Relaxed structures: P63/mmc GaSe(0001) on C2/c Ta2O5(110)

6 cells of GaSe(0001) on 2 of Ta2O5(110), with [11-20] along [1-12]; the film is strained by +3.0% and −2.9% in the plane and +0.1% along its normal. The learned potential PET-MAD placed the film on the substrate, for up to three pairs of terminations. DFT then relaxed up to 6 Å on each side of the interface, with the rest of the substrate held and the rest of the film rigid, and the same atoms of each slab alone.

The interface (36 Ga, 80 O, 36 Se and 32 Ta atoms), relaxed in r2SCAN+rVV10:
184
Lattice="3.9259 6.6548 0 -7.0959 6.6548 0 0 0 53.76" pbc="T T F"
O -4.446 6.513 6.616
O 1.065 6.514 6.616
O -3.42 3.45 6.749
O -5.005 10.105 6.749
Ta -4.952 8.278 7.263
Ta 0.559 8.278 7.263
O -0.37 3.926 7.67
O -1.955 10.581 7.67
O 0.434 1.407 7.769
O -1.151 8.062 7.769
Ta -4.222 5.003 7.859
Ta 1.289 5.003 7.859
O -3.758 8.418 8.626
O 1.752 8.418 8.626
O -2.66 5.627 8.707
O 2.851 5.627 8.707
Ta -0.527 2.69 9.092
Ta -2.112 9.345 9.092
O -5.375 5.959 9.183
O 0.136 5.959 9.183
O 1.294 3.523 9.519
O -0.291 10.177 9.519
Ta -1.422 6.007 10.227
Ta -3.007 12.662 10.227
O -0.115 1.186 10.33
O -1.499 3.858 10.252
O -1.7 7.841 10.33
O -3.084 10.512 10.252
O -4.534 8.22 11.25
O 0.977 8.22 11.25
Ta -3.314 3.437 11.296
O -3.206 5.546 11.349
O 2.304 5.546 11.349
Ta -4.899 10.092 11.296
O -5.976 5.787 12.029
O -0.465 5.787 12.029
O 0.659 3.413 12.289
O -0.926 10.068 12.289
Ta -4.188 6.854 12.514
Ta 1.323 6.854 12.514
O -2.096 3.611 12.797
O -3.681 10.266 12.797
O -2.659 7.561 13.267
O 2.852 7.561 13.267
Ta -0.567 4.319 13.55
Ta -2.152 10.973 13.55
O -5.414 7.76 13.775
O 0.097 7.76 13.775
O -4.29 5.385 14.036
O 1.221 5.385 14.036
O -1.535 5.638 14.684
O -3.12 12.293 14.684
Ta 0.153 1.094 14.808
Ta -1.432 7.749 14.808
O -0.207 2.971 14.857
O -1.792 9.626 14.857
O -2.963 3.305 15.714
O -4.548 9.96 15.714
Ta -3.323 5.182 15.763
Ta 2.188 5.182 15.763
O -3.22 7.293 15.888
O 2.291 7.293 15.888
O -5.976 7.546 16.536
O -0.465 7.546 16.536
O -4.852 5.171 16.796
O 0.659 5.171 16.796
Ta -4.187 8.612 17.021
Ta 1.323 8.612 17.021
O -2.096 5.37 17.304
O -3.681 12.025 17.304
O -1.074 2.665 17.773
O -2.659 9.319 17.773
Ta -6.078 6.077 18.057
Ta -0.568 6.077 18.057
O 1.682 2.863 18.282
O 0.097 9.518 18.282
O -4.29 7.144 18.542
O 1.221 7.144 18.542
O 0.039 0.732 19.21
O -1.543 7.395 19.209
Ta 0.146 2.851 19.286
O -0.22 4.724 19.346
Ta -1.442 9.507 19.284
O -1.808 11.381 19.346
O -1.655 2.421 20.333
O -3.019 5.078 20.254
O 2.458 5.062 20.291
Ta -3.315 6.916 20.32
Ta 2.196 6.903 20.314
O -3.254 9.084 20.343
O -0.528 9.402 21.042
O 1.051 2.72 21.051
O 0.638 6.979 21.346
O -4.874 6.962 21.354
Ta -2.639 3.572 21.493
Ta -4.241 10.213 21.53
O -0.515 0.593 21.838
O -2.091 7.271 21.838
O -1.024 4.468 22.11
O -2.612 11.111 22.091
Ta -6.049 7.867 22.682
Ta -0.517 7.884 22.674
O -3.681 4.829 22.807
O 1.798 4.783 22.896
O -4.391 8.965 22.945
O 1.134 8.994 22.923
Ta 0.136 4.556 23.517
Ta -1.398 11.226 23.454
O 0.224 2.659 23.826
O -1.321 9.358 23.836
O -5.84 6.402 23.947
O -0.303 6.455 23.942
Se 1.678 7.888 26.233
Se -4.012 4.589 26.336
Se -2.045 7.883 26.329
Se -3.709 11.241 26.299
Se -0.281 4.575 26.393
Se -5.652 7.939 26.393
Ga -2.186 3.357 27.438
Ga 1.58 3.423 27.518
Ga -3.859 6.781 27.526
Ga -0.179 6.836 27.456
Ga 3.488 6.789 27.463
Ga -1.933 10.055 27.483
Ga -2.154 3.443 29.9
Ga 1.531 3.453 29.935
Ga -3.859 6.761 29.933
Ga -0.183 6.772 29.9
Ga 3.482 6.768 29.901
Ga -1.902 10.097 29.915
Se -3.971 4.582 31.071
Se -0.297 4.582 31.071
Se -5.682 7.909 31.071
Se -2.008 7.909 31.071
Se 1.666 7.909 31.071
Se -3.719 11.236 31.071
Se -2.143 3.429 34.342
Se 1.531 3.429 34.342
Se -3.854 6.756 34.342
Se -0.18 6.756 34.342
Se 3.494 6.756 34.342
Se -1.891 10.084 34.342
Ga -3.963 4.567 35.502
Ga -0.289 4.567 35.502
Ga -5.674 7.894 35.502
Ga -2 7.894 35.502
Ga 1.674 7.894 35.502
Ga -3.711 11.222 35.502
Ga -3.961 4.565 37.937
Ga -0.287 4.565 37.937
Ga -5.672 7.892 37.937
Ga -1.998 7.892 37.937
Ga 1.676 7.892 37.937
Ga -3.709 11.22 37.937
Se -2.142 3.427 39.095
Se 1.532 3.427 39.095
Se -3.853 6.755 39.095
Se -0.179 6.755 39.095
Se 3.495 6.755 39.095
Se -1.89 10.082 39.095
Se -3.97 4.579 42.369
Se -0.296 4.579 42.369
Se -5.68 7.906 42.369
Se -2.006 7.906 42.369
Se 1.667 7.906 42.369
Se -3.717 11.233 42.369
Ga -2.15 3.441 43.526
Ga 1.524 3.441 43.526
Ga -3.861 6.768 43.526
Ga -0.187 6.768 43.526
Ga 3.487 6.768 43.526
Ga -1.898 10.095 43.526
Ga -2.15 3.442 45.965
Ga 1.523 3.442 45.965
Ga -3.861 6.77 45.965
Ga -0.187 6.77 45.965
Ga 3.486 6.77 45.965
Ga -1.898 10.097 45.965
Se -3.97 4.579 47.125
Se -0.296 4.579 47.125
Se -5.681 7.906 47.125
Se -2.007 7.906 47.125
Se 1.667 7.906 47.125
Se -3.718 11.234 47.125

The strained slab of P63/mmc GaSe(0001) alone (36 Ga and 36 Se atoms), relaxed in r2SCAN+rVV10:
72
Lattice="3.9259 6.6548 0 -7.0959 6.6548 0 0 0 34.56" pbc="T T F"
Se -3.967 4.582 6.875
Se -0.294 4.582 6.875
Se -5.677 7.911 6.875
Se -2.006 7.909 6.875
Se 1.668 7.908 6.874
Se -3.713 11.236 6.872
Ga -2.149 3.443 8.035
Ga 1.526 3.446 8.035
Ga -3.86 6.772 8.035
Ga -0.187 6.772 8.035
Ga 3.488 6.771 8.035
Ga -1.897 10.1 8.035
Ga -2.146 3.441 10.474
Ga 1.528 3.441 10.475
Ga -3.857 6.769 10.474
Ga -0.182 6.769 10.475
Ga 3.491 6.769 10.475
Ga -1.895 10.097 10.475
Se -3.967 4.58 11.634
Se -0.293 4.58 11.634
Se -5.678 7.907 11.634
Se -2.004 7.908 11.634
Se 1.67 7.907 11.634
Se -3.715 11.235 11.634
Se -2.139 3.428 14.905
Se 1.535 3.428 14.905
Se -3.85 6.755 14.905
Se -0.176 6.755 14.905
Se 3.497 6.755 14.905
Se -1.887 10.082 14.905
Ga -3.959 4.565 16.064
Ga -0.285 4.565 16.064
Ga -5.67 7.893 16.064
Ga -1.996 7.893 16.064
Ga 1.678 7.893 16.064
Ga -3.707 11.22 16.064
Ga -3.957 4.563 18.5
Ga -0.283 4.563 18.5
Ga -5.668 7.891 18.5
Ga -1.994 7.891 18.5
Ga 1.68 7.891 18.5
Ga -3.705 11.218 18.5
Se -2.139 3.426 19.658
Se 1.535 3.426 19.658
Se -3.849 6.753 19.658
Se -0.176 6.753 19.658
Se 3.498 6.753 19.658
Se -1.886 10.081 19.658
Se -3.966 4.577 22.932
Se -0.292 4.577 22.932
Se -5.677 7.904 22.932
Se -2.003 7.905 22.932
Se 1.671 7.905 22.932
Se -3.714 11.232 22.932
Ga -2.146 3.439 24.089
Ga 1.528 3.439 24.089
Ga -3.857 6.766 24.089
Ga -0.183 6.766 24.089
Ga 3.49 6.766 24.089
Ga -1.894 10.094 24.089
Ga -2.147 3.441 26.528
Ga 1.527 3.441 26.528
Ga -3.858 6.768 26.528
Ga -0.184 6.768 26.528
Ga 3.49 6.768 26.528
Ga -1.895 10.096 26.528
Se -3.966 4.577 27.688
Se -0.292 4.577 27.688
Se -5.677 7.905 27.688
Se -2.003 7.905 27.688
Se 1.67 7.905 27.688
Se -3.714 11.232 27.688
